Relaxed crystal structures

BaIn2O4 (P21/c), relaxed in r2SCAN+rVV10:
{"group": "P2_1/c", "cell": {"a": 10.377, "b": 5.828, "c": 14.414, "beta": 109.94}, "sites": [["Ba", "4e", 0.0806, 0.2432, 0.438], ["Ba", "4e", 0.2466, 0.7439, 0.3087], ["In", "4e", 0.0822, 0.2434, 0.1863], ["In", "4e", 0.2725, 0.7486, 0.5695], ["In", "4e", 0.3785, 0.2449, 0.6921], ["In", "4e", 0.4448, 0.2457, 0.4452], ["O", "4e", 0.0091, 0.0169, 0.2676], ["O", "4e", 0.0913, 0.6945, 0.446], ["O", "4e", 0.1882, 0.0406, 0.6148], ["O", "4e", 0.2152, 0.5062, 0.6538], ["O", "4e", 0.2821, 0.2021, 0.8165], ["O", "4e", 0.3664, 0.5747, 0.9798], ["O", "4e", 0.4197, 0.0535, 0.0653], ["O", "4e", 0.4626, 0.5967, 0.1908]]}

BaNb2O4 (Pmmn), relaxed in r2SCAN+rVV10:
{"group": "Pmmn", "origin": 2, "cell": {"a": 5.888, "b": 13.207, "c": 5.104}, "sites": [["Ba", "4e", 0.25, 0.0044, 0.2088], ["Nb", "2a", 0.25, 0.25, 0.8431], ["Nb", "2b", 0.25, 0.75, 0.1583], ["Nb", "4f", -0.0009, 0.25, 0.3438], ["O", "8g", -0.0022, 0.1511, 0.0084], ["O", "4e", 0.25, 0.1529, 0.5169], ["O", "4e", 0.25, 0.8469, 0.4955]]}

BaCu2O4 (Cmmm), relaxed in r2SCAN+rVV10:
{"group": "Cmmm", "cell": {"a": 5.337, "b": 6.962, "c": 5.773}, "sites": [["Ba", "2a", 0, 0, 0], ["Cu", "4j", 0, 0.2598, 0.5], ["O", "8m", 0.25, 0.25, 0.2877]]}

TlInO2 (R-3m), relaxed in r2SCAN+rVV10:
{"group": "R-3m", "cell": {"a": 3.314, "c": 19.222}, "sites": [["In", "3a", 0, 0, 0], ["Tl", "3b", 0, 0, 0.5], ["O", "6c", 0, 0, 0.2758]]}

In3Ga9O17 (P63/mmc), relaxed in r2SCAN+rVV10:
{"group": "P6_3/mmc", "cell": {"a": 5.937, "c": 23.711}, "sites": [["In", "2d", "2/3", "1/3", 0.25], ["In", "4f", "1/3", "2/3", 0.0251], ["Ga", "12k", 0.8346, 0.6692, 0.1094], ["Ga", "4f", "1/3", "2/3", 0.1757], ["Ga", "2a", 0, 0, 0], ["O", "12k", 0.1464, 0.2928, 0.053], ["O", "12k", 0.5019, 0.0038, 0.1466], ["O", "4f", "2/3", "1/3", 0.0623], ["O", "4e", 0, 0, 0.1458], ["O", "2c", "1/3", "2/3", 0.25]]}

InSbO4 (Cmmm), relaxed in r2SCAN+rVV10:
{"group": "Cmmm", "cell": {"a": 6.64, "b": 6.928, "c": 3.185}, "sites": [["In", "2a", 0, 0, 0], ["Sb", "2c", 0.5, 0, 0.5], ["O", "4h", 0.2083, 0, 0.5], ["O", "4i", 0, 0.3168, 0]]}

Ba5Sn6O15 (P-3m1), relaxed in r2SCAN+rVV10:
{"group": "P-3m1", "cell": {"a": 5.834, "c": 14.314}, "sites": [["Ba", "1a", 0, 0, 0], ["Ba", "2d", "1/3", "2/3", 0.1654], ["Ba", "2d", "2/3", "1/3", 0.3226], ["Sn", "2d", "2/3", "1/3", 0.0827], ["Sn", "2c", 0, 0, 0.2534], ["Sn", "2d", "1/3", "2/3", 0.4142], ["O", "3e", 0.5, 0, 0], ["O", "6i", 0.8328, 0.1672, 0.1672], ["O", "6i", 0.1701, 0.8299, 0.3299]]}

InBO2 (P-6m2), relaxed in r2SCAN+rVV10:
{"group": "P-6m2", "cell": {"a": 7.926, "c": 3.212}, "sites": [["In", "3k", 0.5022, 0.4978, 0.5], ["B", "3j", 0.1029, 0.8971, 0], ["O", "3j", 0.2004, 0.7996, 0], ["O", "3j", 0.8998, 0.1002, 0]]}

Ba6Y17InO32 (Pm), relaxed in r2SCAN+rVV10:
{"group": "Pm", "cell": {"a": 20.611, "b": 3.434, "c": 12.004, "beta": 89.92}, "sites": [["In", "1a", 0.3847, 0, 0.6403], ["Y", "1a", 0.1287, 0, 0.8468], ["Ba", "1a", 0.8767, 0, 0.6483], ["Ba", "1a", 0.6254, 0, 0.8521], ["Ba", "1b", 0.1249, 0.5, 0.35], ["Ba", "1b", 0.6225, 0.5, 0.3521], ["Ba", "1b", 0.3717, 0.5, 0.1359], ["Ba", "1b", 0.8766, 0.5, 0.1496], ["Y", "1a", 0.2076, 0, 0.1067], ["Y", "1a", 0.7127, 0, 0.1097], ["Y", "1a", 0.4582, 0, 0.3874], ["Y", "1a", 0.9641, 0, 0.393], ["Y", "1b", 0.2855, 0.5, 0.8842], ["Y", "1b", 0.7908, 0.5, 0.8911], ["Y", "1b", 0.0426, 0.5, 0.6153], ["Y", "1b", 0.5366, 0.5, 0.6101], ["Y", "1a", 0.2159, 0, 0.6152], ["Y", "1a", 0.7126, 0, 0.6115], ["Y", "1a", 0.4598, 0, 0.8901], ["Y", "1a", 0.9666, 0, 0.8856], ["Y", "1b", 0.2871, 0.5, 0.3884], ["Y", "1b", 0.7882, 0.5, 0.3891], ["Y", "1b", 0.0414, 0.5, 0.1068], ["Y", "1b", 0.5375, 0.5, 0.111], ["O", "1a", 0.1038, 0, 0.1647], ["O", "1a", 0.6072, 0, 0.1626], ["O", "1a", 0.3529, 0, 0.3328], ["O", "1a", 0.858, 0, 0.3429], ["O", "1b", 0.3927, 0.5, 0.8933], ["O", "1b", 0.8997, 0.5, 0.8376], ["O", "1b", 0.1417, 0.5, 0.697], ["O", "1b", 0.6445, 0.5, 0.6575], ["O", "1a", 0.0632, 0, 0.4891], ["O", "1a", 0.5551, 0, 0.4822], ["O", "1a", 0.2982, 0, 0.0136], ["O", "1a", 0.8121, 0, 0.0177], ["O", "1b", 0.4357, 0.5, 0.5195], ["O", "1b", 0.9451, 0.5, 0.5218], ["O", "1b", 0.1772, 0.5, 0.9692], ["O", "1b", 0.6946, 0.5, 0.9822], ["O", "1a", 0.2362, 0, 0.7981], ["O", "1a", 0.7618, 0, 0.7818], ["O", "1a", 0.0183, 0, 0.7247], ["O", "1a", 0.5098, 0, 0.7189], ["O", "1b", 0.2369, 0.5, 0.2134], ["O", "1b", 0.7448, 0.5, 0.2165], ["O", "1b", 0.4914, 0.5, 0.2854], ["O", "1b", 0.9927, 0.5, 0.2825], ["O", "1a", 0.214, 0, 0.4247], ["O", "1a", 0.7154, 0, 0.4252], ["O", "1a", 0.4661, 0, 0.079], ["O", "1a", 0.9694, 0, 0.0691], ["O", "1b", 0.2778, 0.5, 0.5758], ["O", "1b", 0.7867, 0.5, 0.5753], ["O", "1b", 0.0468, 0.5, 0.9155], ["O", "1b", 0.538, 0.5, 0.9263]]}

BaGeO2 (Cmcm), relaxed in r2SCAN:
{"group": "Cmcm", "cell": {"a": 6.123, "b": 12.398, "c": 4.222}, "sites": [["Ba", "4c", 0, 0.3308, 0.25], ["Ge", "4c", 0, 0.0543, 0.25], ["O", "8g", 0.2315, 0.1414, 0.25]]}

Ba4Ge4O11 (Pmc21), relaxed in r2SCAN:
{"group": "Pmc2_1", "cell": {"a": 11.813, "b": 12.754, "c": 4.517}, "sites": [["Ba", "4c", 0.2515, 0.1577, 0.25], ["Ba", "2a", 0, 0.3198, 0.7696], ["Ba", "2b", 0.5, 0.3446, 0.7817], ["Ge", "2a", 0, 0.0504, 0.7533], ["Ge", "2b", 0.5, 0.0825, 0.6957], ["Ge", "4c", 0.2408, 0.4186, 0.3313], ["O", "4c", 0.121, 0.1333, 0.7557], ["O", "2b", 0.5, 0.9476, 0.8045], ["O", "4c", 0.379, 0.1544, 0.7589], ["O", "4c", 0.2278, 0.5526, 0.2208], ["O", "4c", 0.1299, 0.3339, 0.2623], ["O", "4c", 0.3712, 0.361, 0.2734]]}

Ba4Si4O11 (P21), relaxed in r2SCAN:
{"group": "P2_1", "cell": {"a": 11.366, "b": 4.507, "c": 12.349, "beta": 90.18}, "sites": [["Ba", "2a", 0.2212, 0.2284, 0.1509], ["Ba", "2a", 0.724, 0.2262, 0.1358], ["Ba", "2a", 0.4744, 0.7655, 0.3586], ["Ba", "2a", 0.9724, 0.75, 0.3376], ["Si", "2a", 0.9849, 0.7286, 0.0508], ["Si", "2a", 0.4803, 0.671, 0.0764], ["Si", "2a", 0.2225, 0.3133, 0.4195], ["Si", "2a", 0.7377, 0.3118, 0.4294], ["O", "2a", 0.0785, 0.7317, 0.1516], ["O", "2a", 0.8471, 0.7298, 0.0905], ["O", "2a", 0.5109, 0.8131, 0.9553], ["O", "2a", 0.5794, 0.7374, 0.1657], ["O", "2a", 0.3468, 0.738, 0.1092], ["O", "2a", 0.2387, 0.1674, 0.542], ["O", "2a", 0.7852, 0.1682, 0.5458], ["O", "2a", 0.3346, 0.2587, 0.3435], ["O", "2a", 0.8206, 0.2363, 0.3283], ["O", "2a", 0.0995, 0.2374, 0.362], ["O", "2a", 0.599, 0.2571, 0.416]]}

Ba13GeO14 (P21/m), relaxed in r2SCAN:
{"group": "P2_1/m", "cell": {"a": 5.583, "b": 3.949, "c": 53.884, "beta": 92.67}, "sites": [["Ge", "2e", 0.0537, 0.25, 0.012], ["O", "2e", 0.9059, 0.25, 0.0406], ["O", "2e", 0.3623, 0.25, 0.0196], ["Ba", "2e", 0.5753, 0.75, 0.0408], ["Ba", "2e", 0.0745, 0.25, 0.0855], ["O", "2e", 0.5422, 0.25, 0.0866], ["Ba", "2e", 0.5822, 0.75, 0.119], ["O", "2e", 0.0732, 0.75, 0.1177], ["Ba", "2e", 0.0979, 0.25, 0.1564], ["O", "2e", 0.5909, 0.25, 0.1576], ["Ba", "2e", 0.6124, 0.75, 0.1921], ["O", "2e", 0.1099, 0.75, 0.1912], ["Ba", "2e", 0.1284, 0.25, 0.2285], ["O", "2e", 0.6274, 0.25, 0.2293], ["Ba", "2e", 0.6444, 0.75, 0.2647], ["O", "2e", 0.1436, 0.75, 0.2641], ["Ba", "2e", 0.1605, 0.25, 0.3009], ["O", "2e", 0.6605, 0.25, 0.3013], ["Ba", "2e", 0.6768, 0.75, 0.3371], ["O", "2e", 0.1765, 0.75, 0.3368], ["Ba", "2e", 0.193, 0.25, 0.3733], ["O", "2e", 0.6931, 0.25, 0.3735], ["Ba", "2e", 0.7093, 0.75, 0.4095], ["O", "2e", 0.2092, 0.75, 0.4093], ["Ba", "2e", 0.2256, 0.25, 0.4457], ["O", "2e", 0.7256, 0.25, 0.4458], ["Ba", "2e", 0.7419, 0.75, 0.4819], ["O", "2e", 0.2418, 0.75, 0.4818]]}

BaGeO2 (Pnma), relaxed in r2SCAN+rVV10:
{"group": "Pbnm", "cell": {"a": 6.041, "b": 12.185, "c": 4.219}, "sites": [["Ba", "4c", 0.558, 0.8451, 0.25], ["Ge", "4c", 0.9707, 0.0528, 0.25], ["O", "4c", 0.1642, 0.1629, 0.25], ["O", "4c", 0.6966, 0.1056, 0.25]]}

Ba16GeO17 (P21/m), relaxed in r2SCAN+rVV10:
{"group": "P2_1/m", "cell": {"a": 5.561, "b": 3.936, "c": 64.849, "beta": 92.22}, "sites": [["Ge", "2e", 0.0539, 0.75, 0.0104], ["O", "2e", 0.9315, 0.75, 0.0355], ["O", "2e", 0.367, 0.75, 0.0142], ["Ba", "2e", 0.5804, 0.25, 0.0305], ["Ba", "2e", 0.0627, 0.25, 0.0673], ["O", "2e", 0.5241, 0.25, 0.0696], ["Ba", "2e", 0.5697, 0.75, 0.0958], ["O", "2e", 0.0617, 0.75, 0.0946], ["Ba", "2e", 0.0827, 0.25, 0.1264], ["O", "2e", 0.5761, 0.25, 0.1275], ["Ba", "2e", 0.5945, 0.75, 0.1561], ["O", "2e", 0.0925, 0.75, 0.1553], ["Ba", "2e", 0.1076, 0.25, 0.186], ["O", "2e", 0.6068, 0.25, 0.1867], ["Ba", "2e", 0.6208, 0.75, 0.216], ["O", "2e", 0.1203, 0.75, 0.2155], ["Ba", "2e", 0.1342, 0.25, 0.2458], ["O", "2e", 0.6342, 0.25, 0.2462], ["Ba", "2e", 0.6477, 0.75, 0.2758], ["O", "2e", 0.1475, 0.75, 0.2756], ["Ba", "2e", 0.1613, 0.25, 0.3056], ["O", "2e", 0.6612, 0.25, 0.3058], ["Ba", "2e", 0.6749, 0.75, 0.3356], ["O", "2e", 0.1747, 0.75, 0.3355], ["Ba", "2e", 0.1885, 0.25, 0.3655], ["O", "2e", 0.6884, 0.25, 0.3655], ["Ba", "2e", 0.7021, 0.75, 0.3954], ["O", "2e", 0.202, 0.75, 0.3953], ["Ba", "2e", 0.2158, 0.25, 0.4253], ["O", "2e", 0.7158, 0.25, 0.4253], ["Ba", "2e", 0.7295, 0.75, 0.4552], ["O", "2e", 0.2294, 0.75, 0.4551], ["Ba", "2e", 0.2432, 0.25, 0.485], ["O", "2e", 0.7432, 0.25, 0.4851]]}

Ba16GeO17 (P1), relaxed in r2SCAN+rVV10:
{"group": "P1", "cell": {"a": 10.32, "b": 10.243, "c": 8.726, "alpha": 59.64, "beta": 64.41, "gamma": 85.27}, "sites": [["Ge", "1a", 0.051, -0.0048, 0.0055], ["Ba", "1a", 0.5229, 0.3009, 0.0573], ["Ba", "1a", 0.0548, 0.5937, 0.1224], ["Ba", "1a", 0.6066, 0.8947, 0.1716], ["Ba", "1a", 0.1265, 0.1911, 0.2031], ["Ba", "1a", 0.6404, 0.4566, 0.3043], ["Ba", "1a", 0.1816, 0.7693, 0.3585], ["Ba", "1a", 0.7191, 0.0592, 0.3964], ["Ba", "1a", 0.229, 0.3452, 0.4759], ["Ba", "1a", 0.7741, 0.6499, 0.5152], ["Ba", "1a", 0.288, 0.9521, 0.5882], ["Ba", "1a", 0.8362, 0.2268, 0.6532], ["Ba", "1a", 0.3641, 0.5487, 0.6912], ["Ba", "1a", 0.8885, 0.8249, 0.7972], ["Ba", "1a", 0.4258, 0.1176, 0.8201], ["Ba", "1a", 0.9348, 0.4075, 0.8855], ["Ba", "1a", 0.4806, 0.7085, 0.942], ["O", "1a", 0.7389, 0.1702, 0.0333], ["O", "1a", 0.2892, 0.4588, 0.0744], ["O", "1a", 0.7948, 0.6967, 0.1748], ["O", "1a", 0.362, 0.0248, 0.2049], ["O", "1a", 0.8824, 0.3221, 0.2638], ["O", "1a", 0.3996, 0.6097, 0.3281], ["O", "1a", 0.9739, 0.9358, 0.2782], ["O", "1a", 0.4685, 0.1908, 0.4501], ["O", "1a", 0.0005, 0.4958, 0.5041], ["O", "1a", 0.5281, 0.7921, 0.5606], ["O", "1a", 0.0699, 0.0989, 0.5472], ["O", "1a", 0.5847, 0.3862, 0.6772], ["O", "1a", 0.1145, 0.6702, 0.7438], ["O", "1a", 0.6545, 0.9691, 0.7882], ["O", "1a", 0.1569, 0.1989, 0.8713], ["O", "1a", 0.713, 0.5732, 0.8933], ["O", "1a", 0.2158, 0.8797, 0.9849]]}

Ba16GeO17 (P21/m), relaxed in r2SCAN+rVV10:
{"group": "P2_1/m", "cell": {"a": 16.933, "b": 3.921, "c": 22.554, "beta": 107.56}, "sites": [["Ge", "2e", 0.9852, 0.25, 0.9669], ["O", "2e", 0.8898, 0.25, 0.9045], ["O", "2e", 0.0581, 0.25, 0.9236], ["Ba", "2e", 0.5979, 0.25, 0.0288], ["Ba", "2e", 0.2844, 0.25, 0.0754], ["Ba", "2e", 0.0113, 0.25, 0.1532], ["Ba", "2e", 0.7096, 0.25, 0.2046], ["Ba", "2e", 0.4189, 0.25, 0.2604], ["Ba", "2e", 0.1271, 0.25, 0.3272], ["Ba", "2e", 0.8338, 0.25, 0.3815], ["Ba", "2e", 0.542, 0.25, 0.4398], ["Ba", "2e", 0.2508, 0.25, 0.5018], ["Ba", "2e", 0.9578, 0.25, 0.5577], ["Ba", "2e", 0.6647, 0.25, 0.6172], ["Ba", "2e", 0.3741, 0.25, 0.6785], ["Ba", "2e", 0.0808, 0.25, 0.7342], ["Ba", "2e", 0.786, 0.25, 0.7918], ["Ba", "2e", 0.5012, 0.25, 0.8566], ["Ba", "2e", 0.1993, 0.25, 0.9099], ["O", "2e", 0.7331, 0.25, 0.0061], ["O", "2e", 0.4407, 0.25, 0.0607], ["O", "2e", 0.8662, 0.25, 0.1805], ["O", "2e", 0.5648, 0.25, 0.2358], ["O", "2e", 0.2674, 0.25, 0.2855], ["O", "2e", 0.9824, 0.25, 0.3556], ["O", "2e", 0.6863, 0.25, 0.411], ["O", "2e", 0.3952, 0.25, 0.4674], ["O", "2e", 0.1044, 0.25, 0.5299], ["O", "2e", 0.8076, 0.25, 0.5857], ["O", "2e", 0.5216, 0.25, 0.6471], ["O", "2e", 0.2272, 0.25, 0.7052], ["O", "2e", 0.9296, 0.25, 0.7582], ["O", "2e", 0.6483, 0.25, 0.8254], ["O", "2e", 0.349, 0.25, 0.8801]]}
